Relaxed structures: I4/mmm Ba3In2O6(001) on Fd-3m Ge(100)

1 cell of Ba3In2O6(001) on 1 of Ge(100), with [100] along [011]; the film is strained by −4.6% and −4.6% in the plane and +3.9% along its normal. The learned potential PET-MAD placed the film on the substrate, for up to three pairs of terminations. DFT then relaxed up to 6 Å on each side of the interface, with the rest of the substrate held and the rest of the film rigid, and the same atoms of each slab alone.

The strained slab of I4/mmm Ba3In2O6(001) alone (9 Ba, 6 In and 18 O atoms), relaxed in r2SCAN+rVV10:
33
Lattice="4.0008 0 0 0 4.0008 0 0 0 44.8" pbc="T T F"
O 1.639 1.987 6.788
Ba 3.642 3.986 7.074
In 1.641 1.987 8.88
O 3.642 1.985 9.353
O 1.642 3.987 9.355
Ba 3.642 3.986 11.209
O 3.639 1.986 13.069
O 1.642 3.986 13.067
In 1.639 1.986 13.537
Ba 3.64 3.986 15.333
O 1.638 1.986 15.657
O 3.639 3.986 17.954
Ba 1.64 1.985 18.278
In 3.64 3.986 20.074
O 3.641 1.986 20.545
O 1.64 3.988 20.544
Ba 1.641 1.986 22.4
O 3.642 1.986 24.255
O 1.639 3.987 24.258
In 3.639 3.986 24.726
Ba 1.639 1.986 26.522
O 3.639 3.986 26.845
O 1.639 1.986 29.143
Ba 3.64 3.986 29.467
In 1.639 1.985 31.262
O 3.64 1.988 31.733
O 1.641 3.986 31.733
Ba 3.641 3.986 33.592
O 3.641 1.985 35.445
O 1.639 3.987 35.449
In 1.64 1.987 35.92
Ba 3.643 3.984 37.725
O 1.639 1.989 38.012
